Relaxed structures from a DFT study of Hf on Ge's site at the 30° Shockley partial in Ge (Fd-3m)

They can include metastable forms and reference structures, such as a clean host or a free molecule. Learned potentials proposed many of the starting structures, and made any amorphous part.

The defect in the dipole's cell (Ge575Hf, charge -2), relaxed in r2SCAN:
576
Lattice="21.4749 -19.7064 0.976 20.3655 19.7064 -0.8394 0 0 16.0607" pbc="T T T"
Ge 12.515 9.421 -0.336
Ge 28.777 10.243 -0.281
Ge 17.226 6.142 -0.157
Ge 26.499 6.958 -0.18
Ge 26.475 9.408 -0.195
Ge 14.849 10.251 -0.22
Ge 14.87 12.727 -0.215
Ge 17.283 3.684 -0.082
Ge 24.251 3.682 -0.064
Ge 24.193 6.136 -0.128
Ge 19.547 6.958 -0.127
Ge 19.527 9.417 -0.147
Ge 21.847 10.233 -0.141
Ge 21.854 12.691 -0.118
Ge 17.213 13.528 -0.134
Ge 24.169 13.511 -0.145
Ge 17.268 15.991 -0.067
Ge 24.207 15.968 -0.08
Ge 21.948 2.858 -0.041
Ge 19.61 16.81 -0.033
Ge 19.754 -0.417 0.093
Ge 15.201 0.403 0.084
Ge 22.055 0.403 0.072
Ge 19.891 -2.872 0.196
Ge 12.937 -0.433 0.168
Ge 12.972 -2.903 0.295
Ge 26.877 -2.88 0.285
Ge 29.328 -6.962 0.43
Ge 10.748 -6.304 0.461
Ge 31.665 -6.111 0.544
Ge 10.742 -3.897 0.461
Ge 31.67 -3.625 0.494
Ge 8.413 -7.031 0.58
Ge 6.142 -2.898 0.7
Ge 34.033 -2.817 0.864
Ge 6.204 -0.415 0.868
Ge 3.949 0.424 0.959
Ge 41.256 -0.422 1.074
Ge 38.955 0.417 1.106
Ge 4.229 2.881 1.181
Ge 34.234 -0.35 1.258
Ge 6.596 3.681 1.265
Ge 6.647 6.147 1.361
Ge 34.561 3.772 1.48
Ge 34.584 6.209 1.537
Ge 8.996 6.934 1.58
Ge 11.348 10.26 1.649
Ge 29.94 7.053 1.713
Ge 29.936 9.48 1.718
Ge 9.6 -0.653 1.797
Ge 11.439 2.805 1.758
Ge 32.254 3.019 1.752
Ge 13.757 3.667 1.847
Ge 13.713 6.132 1.753
Ge 27.664 6.158 1.822
Ge 16.04 6.961 1.832
Ge 16.029 9.427 1.8
Ge 25.315 10.226 1.823
Ge 25.315 12.676 1.844
Ge 25.418 2.867 1.948
Ge 27.711 3.702 1.878
Ge 20.715 6.136 1.891
Ge 23.028 6.954 1.881
Ge 23.004 9.409 1.863
Ge 18.358 10.24 1.856
Ge 18.374 12.702 1.875
Ge 20.701 13.517 1.897
Ge 18.463 2.862 1.95
Ge 20.774 3.68 1.956
Ge 20.752 15.977 1.965
Ge 23.075 16.804 1.95
Ge 16.291 -0.42 2.144
Ge 23.234 -0.422 2.085
Ge 30.069 -0.402 2.063
Ge 11.751 0.381 2.15
Ge 18.591 0.408 2.101
Ge 25.522 0.41 2.06
Ge 18.759 -16.824 2.173
Ge 21.081 -15.993 2.153
Ge 21.135 -13.534 2.237
Ge 21.065 -3.694 2.214
Ge 16.423 -2.875 2.232
Ge 23.375 -2.877 2.223
Ge 16.525 -12.687 2.299
Ge 23.461 -12.715 2.255
Ge 23.479 -10.254 2.289
Ge 16.526 -10.238 2.33
Ge 18.836 -9.421 2.288
Ge 25.808 -9.441 2.341
Ge 18.812 -6.967 2.28
Ge 25.798 -6.977 2.324
Ge 21.124 -6.15 2.27
Ge 14.13 -3.71 2.3
Ge 28.083 -3.688 2.33
Ge 32.224 0.647 2.341
Ge 14.175 -6.162 2.352
Ge 28.126 -6.154 2.409
Ge 9.582 -3.01 2.435
Ge 30.401 -2.829 2.419
Ge 30.494 -10.288 2.51
Ge 11.896 -9.451 2.461
Ge 11.883 -7.014 2.484
Ge 32.846 -6.963 2.58
Ge 7.256 -6.221 2.61
Ge 7.278 -3.782 2.652
Ge 35.191 -6.16 2.771
Ge 35.238 -3.692 2.845
Ge 7.57 0.372 2.796
Ge 37.606 -2.894 2.935
Ge 2.829 -0.43 2.952
Ge 0.545 0.414 2.995
Ge 37.884 -0.433 3.128
Ge 35.626 0.409 3.184
Ge 7.798 2.822 3.253
Ge 35.699 2.887 3.426
Ge 10.175 6.071 3.623
Ge 33.43 7.018 3.565
Ge 10.168 3.577 3.693
Ge 31.1 3.894 3.724
Ge 31.093 6.3 3.709
Ge 12.51 6.932 3.735
Ge 12.518 9.415 3.684
Ge 26.5 6.973 3.834
Ge 26.476 9.423 3.823
Ge 14.854 10.236 3.8
Ge 28.78 10.259 3.75
Ge 14.88 12.705 3.812
Ge 14.955 2.854 3.899
Ge 28.873 2.89 3.881
Ge 17.276 3.681 3.939
Ge 17.219 6.142 3.861
Ge 24.197 6.141 3.89
Ge 19.542 6.957 3.891
Ge 19.525 9.418 3.869
Ge 21.846 10.235 3.875
Ge 21.859 12.694 3.896
Ge 17.218 13.517 3.889
Ge 24.178 13.512 3.87
Ge 24.223 15.972 3.931
Ge 28.901 0.419 4.04
Ge 21.95 2.862 3.975
Ge 24.251 3.686 3.95
Ge 17.277 15.977 3.963
Ge 19.613 16.805 3.991
Ge 22.219 -16.823 4.148
Ge 19.787 -0.416 4.103
Ge 26.638 -0.419 4.103
Ge 15.079 0.402 4.135
Ge 22.079 0.407 4.086
Ge 17.635 -15.981 4.206
Ge 24.556 -15.995 4.175
Ge 17.594 -3.697 4.239
Ge 19.895 -2.871 4.212
Ge 12.77 -0.457 4.247
Ge 17.671 -13.525 4.283
Ge 24.619 -13.533 4.264
Ge 19.986 -12.705 4.255
Ge 26.958 -12.722 4.335
Ge 19.994 -10.247 4.29
Ge 15.368 -9.421 4.348
Ge 22.313 -9.431 4.294
Ge 15.346 -6.972 4.345
Ge 22.293 -6.972 4.285
Ge 17.651 -6.15 4.29
Ge 24.614 -6.159 4.315
Ge 24.558 -3.7 4.251
Ge 12.974 -2.902 4.319
Ge 26.871 -2.868 4.296
Ge 13.069 -10.26 4.432
Ge 26.986 -10.252 4.36
Ge 29.338 -6.955 4.439
Ge 29.325 -9.438 4.49
Ge 10.699 -6.167 4.489
Ge 31.675 -6.098 4.545
Ge 10.684 -3.706 4.495
Ge 31.693 -3.605 4.48
Ge 8.403 -7.007 4.609
Ge 6.184 -2.932 4.707
Ge 6.392 -0.465 4.817
Ge 34.087 -2.862 4.86
Ge 4.087 0.402 4.928
Ge 32.318 0.639 4.917
Ge 41.254 -0.43 5.131
Ge 34.469 -0.423 5.17
Ge 38.983 0.415 5.18
Ge 4.25 2.871 5.186
Ge 6.609 3.672 5.261
Ge 6.656 6.142 5.366
Ge 34.595 3.779 5.462
Ge 34.596 6.215 5.541
Ge 32.304 2.987 5.613
Ge 9.002 6.933 5.59
Ge 29.949 7.032 5.747
Ge 29.942 9.464 5.745
Ge 11.347 10.267 5.662
Ge 11.406 2.789 5.79
Ge 13.702 6.12 5.776
Ge 27.661 6.162 5.835
Ge 16.027 9.42 5.824
Ge 25.312 10.223 5.845
Ge 30.282 -0.37 5.943
Ge 13.738 3.649 5.87
Ge 27.701 3.71 5.876
Ge 20.716 6.138 5.907
Ge 16.033 6.953 5.854
Ge 23.029 6.954 5.898
Ge 23.001 9.409 5.881
Ge 18.358 10.234 5.875
Ge 18.379 12.695 5.896
Ge 25.307 12.672 5.869
Ge 20.705 13.516 5.914
Ge 18.469 2.864 5.966
Ge 25.414 2.865 5.965
Ge 20.78 3.682 5.974
Ge 20.76 15.976 5.983
Ge 23.085 16.806 5.962
Ge 16.326 -0.421 6.114
Ge 23.221 -0.422 6.122
Ge 18.617 0.41 6.092
Ge 25.509 0.41 6.101
Ge 18.763 -16.82 6.19
Ge 21.083 -15.987 6.173
Ge 21.065 -3.694 6.231
Ge 16.427 -2.877 6.239
Ge 23.375 -2.876 6.239
Ge 21.136 -13.528 6.253
Ge 16.535 -12.682 6.307
Ge 23.461 -12.706 6.272
Ge 16.529 -10.234 6.343
Ge 23.483 -10.245 6.304
Ge 18.839 -9.419 6.304
Ge 18.812 -6.966 6.299
Ge 25.81 -6.965 6.336
Ge 21.124 -6.15 6.287
Ge 14.136 -3.715 6.321
Ge 28.111 -3.666 6.33
Ge 11.579 0.359 6.274
Ge 11.897 -9.459 6.444
Ge 25.813 -9.431 6.357
Ge 11.887 -7.023 6.445
Ge 14.18 -6.167 6.359
Ge 28.142 -6.138 6.417
Ge 30.443 -2.804 6.412
Ge 30.496 -10.288 6.523
Ge 32.842 -6.954 6.594
Ge 7.246 -6.224 6.645
Ge 9.547 -2.997 6.587
Ge 7.253 -3.787 6.709
Ge 35.194 -6.175 6.789
Ge 35.251 -3.714 6.867
Ge 2.893 -0.427 6.926
Ge 7.383 0.409 6.921
Ge 37.606 -2.893 6.958
Ge 0.606 0.413 6.991
Ge 37.825 -0.425 7.168
Ge 35.557 0.448 7.204
Ge 9.526 -0.645 7.261
Ge 7.76 2.843 7.287
Ge 35.683 2.909 7.44
Ge 10.166 6.078 7.642
Ge 33.439 7.018 7.574
Ge 10.149 3.585 7.717
Ge 31.153 3.728 7.685
Ge 31.143 6.18 7.698
Ge 12.515 9.42 7.698
Ge 12.503 6.937 7.752
Ge 26.475 9.408 7.842
Ge 14.852 10.242 7.822
Ge 28.778 10.239 7.769
Ge 14.877 12.714 7.84
Ge 14.968 2.852 7.911
Ge 28.877 2.9 7.87
Ge 17.224 6.145 7.877
Ge 24.195 6.136 7.909
Ge 19.545 6.96 7.907
Ge 26.501 6.958 7.854
Ge 19.525 9.419 7.888
Ge 21.844 10.235 7.893
Ge 21.852 12.693 7.917
Ge 17.218 13.52 7.905
Ge 24.167 13.512 7.89
Ge 29.068 0.457 7.95
Ge 21.953 2.858 7.996
Ge 17.282 3.686 7.952
Ge 24.258 3.682 7.972
Ge 17.278 15.981 7.985
Ge 24.204 15.969 7.956
Ge 19.618 16.809 8.007
Ge 19.757 -0.417 8.134
Ge 26.77 -0.418 8.07
Ge 15.198 0.404 8.118
Ge 22.061 0.403 8.117
Ge 22.23 -16.822 8.16
Ge 17.632 -15.983 8.223
Ge 24.567 -15.996 8.181
Ge 19.892 -2.872 8.229
Ge 12.934 -0.433 8.201
Ge 17.67 -13.525 8.298
Ge 24.625 -13.534 8.272
Ge 19.985 -12.704 8.272
Ge 26.965 -12.729 8.344
Ge 19.997 -10.246 8.305
Ge 22.317 -9.428 8.31
Ge 22.301 -6.968 8.298
Ge 24.624 -6.153 8.327
Ge 17.642 -6.149 8.307
Ge 17.588 -3.693 8.256
Ge 24.573 -3.692 8.26
Ge 12.97 -2.902 8.327
Ge 26.897 -2.871 8.301
Ge 26.989 -10.256 8.372
Ge 13.055 -10.243 8.445
Ge 15.365 -9.427 8.363
Ge 15.336 -6.977 8.363
Ge 29.326 -9.438 8.502
Ge 29.338 -6.954 8.452
Ge 10.747 -6.302 8.493
Ge 10.739 -3.895 8.493
Ge 31.687 -3.593 8.495
Ge 8.413 -7.033 8.624
Ge 31.672 -6.09 8.564
Ge 6.139 -2.895 8.735
Ge 34.081 -2.881 8.869
Ge 6.197 -0.413 8.904
Ge 3.939 0.424 8.998
Ge 41.286 -0.426 9.129
Ge 34.483 -0.454 9.186
Ge 39 0.414 9.187
Ge 4.226 2.882 9.214
Ge 6.594 3.681 9.296
Ge 6.646 6.147 9.392
Ge 34.591 3.757 9.5
Ge 34.596 6.198 9.55
Ge 8.995 6.935 9.61
Ge 32.302 2.94 9.682
Ge 29.978 6.975 9.731
Ge 29.956 9.427 9.748
Ge 11.345 10.269 9.677
Ge 9.596 -0.652 9.828
Ge 11.437 2.806 9.789
Ge 13.711 6.133 9.785
Ge 16.028 9.426 9.843
Ge 13.755 3.667 9.879
Ge 27.737 3.693 9.897
Ge 20.714 6.136 9.923
Ge 27.678 6.148 9.852
Ge 16.038 6.961 9.868
Ge 23.028 6.954 9.914
Ge 23.003 9.409 9.896
Ge 18.357 10.24 9.892
Ge 25.315 10.225 9.857
Ge 18.372 12.702 9.917
Ge 25.314 12.675 9.877
Ge 20.699 13.519 9.934
Ge 30.16 -0.406 10.005
Ge 32.438 0.519 9.957
Ge 18.463 2.862 9.982
Ge 25.441 2.86 9.982
Ge 20.775 3.68 9.989
Ge 20.751 15.977 10.007
Ge 23.073 16.805 9.987
Ge 23.279 -0.421 10.116
Ge 18.589 0.407 10.134
Ge 25.592 0.404 10.075
Ge 18.761 -16.82 10.209
Ge 21.083 -15.991 10.186
Ge 21.073 -3.691 10.243
Ge 16.289 -0.422 10.176
Ge 11.747 0.382 10.181
Ge 21.138 -13.531 10.268
Ge 16.534 -12.689 10.326
Ge 23.464 -12.713 10.285
Ge 23.483 -10.251 10.318
Ge 18.839 -9.421 10.317
Ge 18.816 -6.966 10.309
Ge 25.804 -6.973 10.35
Ge 21.13 -6.148 10.299
Ge 14.129 -3.714 10.33
Ge 28.104 -3.687 10.344
Ge 16.422 -2.877 10.262
Ge 23.388 -2.877 10.25
Ge 16.528 -10.24 10.357
Ge 25.811 -9.438 10.37
Ge 14.174 -6.167 10.381
Ge 28.134 -6.154 10.433
Ge 30.427 -2.836 10.45
Ge 30.493 -10.286 10.539
Ge 11.899 -9.46 10.485
Ge 11.882 -7.021 10.512
Ge 9.581 -3.009 10.467
Ge 32.84 -6.951 10.611
Ge 7.255 -6.219 10.645
Ge 7.277 -3.78 10.686
Ge 35.184 -6.15 10.816
Ge 7.568 0.374 10.827
Ge 35.221 -3.679 10.912
Ge 37.595 -2.887 10.973
Ge 2.825 -0.429 11.001
Ge 0.539 0.412 11.057
Ge 37.856 -0.425 11.185
Ge 35.575 0.381 11.287
Ge 7.797 2.824 11.284
Ge 35.691 2.871 11.466
Ge 33.456 7.003 11.589
Ge 10.168 3.579 11.724
Ge 10.174 6.074 11.653
Ge 31.137 6.229 11.748
Ge 12.514 9.421 11.713
Ge 31.193 3.788 11.775
Ge 12.508 6.936 11.765
Ge 14.848 10.247 11.838
Ge 28.789 10.235 11.77
Ge 14.953 2.853 11.929
Ge 28.893 2.879 11.921
Ge 17.218 6.139 11.893
Ge 24.204 6.136 11.917
Ge 19.541 6.957 11.922
Ge 26.51 6.961 11.865
Ge 19.525 9.417 11.901
Ge 26.481 9.413 11.852
Ge 21.845 10.235 11.906
Ge 14.867 12.721 11.857
Ge 21.859 12.694 11.928
Ge 17.207 13.527 11.926
Ge 24.178 13.513 11.901
Ge 21.958 2.859 12.003
Ge 17.275 3.679 11.969
Ge 24.262 3.68 11.98
Ge 17.258 15.989 12.005
Ge 24.225 15.972 11.964
Ge 19.598 16.807 12.028
Ge 26.681 -0.454 12.143
Ge 19.798 -0.417 12.128
Ge 22.098 0.405 12.108
Ge 28.968 0.382 12.087
Ge 22.213 -16.823 12.185
Ge 17.623 -15.981 12.242
Ge 24.552 -15.995 12.208
Ge 19.898 -2.873 12.24
Ge 15.075 0.4 12.164
Ge 17.672 -13.524 12.316
Ge 24.616 -13.534 12.296
Ge 19.986 -12.704 12.286
Ge 19.996 -10.245 12.32
Ge 22.315 -9.43 12.324
Ge 22.297 -6.97 12.314
Ge 17.651 -6.153 12.319
Ge 24.621 -6.161 12.345
Ge 17.595 -3.699 12.267
Ge 24.567 -3.7 12.28
Ge 12.973 -2.905 12.348
Ge 26.898 -2.903 12.33
Ge 12.768 -0.46 12.276
Ge 26.955 -12.724 12.366
Ge 26.983 -10.255 12.391
Ge 15.369 -9.429 12.378
Ge 15.345 -6.978 12.374
Hf 31.605 1.015 12.397
Ge 13.066 -10.269 12.458
Ge 29.321 -9.442 12.519
Ge 29.33 -6.961 12.471
Ge 10.7 -6.173 12.517
Ge 10.684 -3.71 12.524
Ge 31.684 -3.607 12.537
Ge 8.409 -7.024 12.633
Ge 31.659 -6.096 12.577
Ge 6.184 -2.928 12.738
Ge 6.397 -0.462 12.85
Ge 34.023 -2.738 12.87
Ge 4.094 0.404 12.963
Ge 33.979 -0.222 13.08
Ge 41.211 -0.427 13.186
Ge 38.921 0.413 13.25
Ge 4.25 2.872 13.218
Ge 6.609 3.673 13.292
Ge 6.656 6.142 13.397
Ge 34.613 3.827 13.508
Ge 34.612 6.248 13.582
Ge 9.001 6.934 13.62
Ge 11.344 10.271 13.692
Ge 11.406 2.789 13.819
Ge 13.701 6.121 13.804
Ge 29.961 6.995 13.778
Ge 29.95 9.438 13.76
Ge 32.39 2.956 13.898
Ge 13.737 3.65 13.899
Ge 27.722 3.692 13.933
Ge 20.718 6.136 13.933
Ge 27.667 6.146 13.868
Ge 16.032 6.953 13.883
Ge 23.031 6.952 13.923
Ge 16.026 9.42 13.852
Ge 23.003 9.406 13.907
Ge 18.356 10.236 13.904
Ge 25.314 10.221 13.87
Ge 18.377 12.698 13.924
Ge 25.31 12.67 13.895
Ge 20.704 13.517 13.943
Ge 18.469 2.861 13.992
Ge 25.425 2.865 13.996
Ge 20.779 3.68 13.999
Ge 20.759 15.976 14.01
Ge 23.084 16.806 13.991
Ge 16.326 -0.423 14.139
Ge 23.238 -0.424 14.141
Ge 18.617 0.407 14.114
Ge 25.533 0.41 14.137
Ge 18.745 -16.822 14.229
Ge 21.069 -15.99 14.207
Ge 21.129 -13.532 14.287
Ge 16.548 -12.665 14.342
Ge 23.455 -12.711 14.304
Ge 23.477 -10.25 14.336
Ge 18.845 -9.412 14.335
Ge 18.816 -6.96 14.329
Ge 21.129 -6.146 14.317
Ge 14.136 -3.718 14.35
Ge 21.069 -3.691 14.26
Ge 16.427 -2.879 14.268
Ge 23.38 -2.878 14.268
Ge 30.435 -0.391 14.274
Ge 11.582 0.358 14.304
Ge 16.536 -10.222 14.376
Ge 25.807 -9.439 14.388
Ge 25.801 -6.975 14.37
Ge 14.18 -6.171 14.388
Ge 28.1 -3.691 14.386
Ge 11.9 -9.467 14.473
Ge 11.888 -7.029 14.473
Ge 28.131 -6.157 14.452
Ge 30.424 -2.846 14.491
Ge 30.494 -10.286 14.554
Ge 32.832 -6.949 14.622
Ge 9.549 -2.999 14.616
Ge 7.249 -6.226 14.664
Ge 7.256 -3.789 14.733
Ge 35.165 -6.116 14.816
Ge 35.189 -3.63 14.883
Ge 7.391 0.41 14.95
Ge 37.559 -2.867 14.986
Ge 2.892 -0.427 14.954
Ge 0.603 0.413 15.018
Ge 37.632 -0.39 15.198
Ge 35.279 0.451 15.19
Ge 9.531 -0.647 15.29
Ge 7.763 2.844 15.316
Ge 35.649 2.894 15.49
Ge 33.434 7.028 15.616
Ge 10.151 3.586 15.747
Ge 10.167 6.078 15.672
Ge 31.131 3.801 15.807
Ge 31.122 6.232 15.781
Ge 12.505 6.938 15.78
Ge 14.969 2.851 15.939
Ge 28.88 2.877 15.937
Ge 26.71 -0.429 16.144
Ge 28.993 0.416 16.064
Ge 22.228 -16.823 16.189
Ge 24.565 -15.996 16.211
Ge 17.606 -15.992 16.262
Ge 17.658 -13.532 16.334
Ge 24.623 -13.536 16.303
Ge 19.976 -12.71 16.305
Ge 19.992 -10.25 16.337
Ge 22.311 -9.433 16.342
Ge 22.295 -6.973 16.331
Ge 17.643 -6.147 16.337
Ge 17.588 -3.692 16.285
Ge 24.559 -3.701 16.297
Ge 26.963 -12.731 16.376
Ge 26.985 -10.26 16.405
Ge 15.365 -9.422 16.397
Ge 15.337 -6.974 16.394
Ge 24.616 -6.16 16.361
Ge 13.054 -10.236 16.482
Ge 29.322 -9.444 16.535
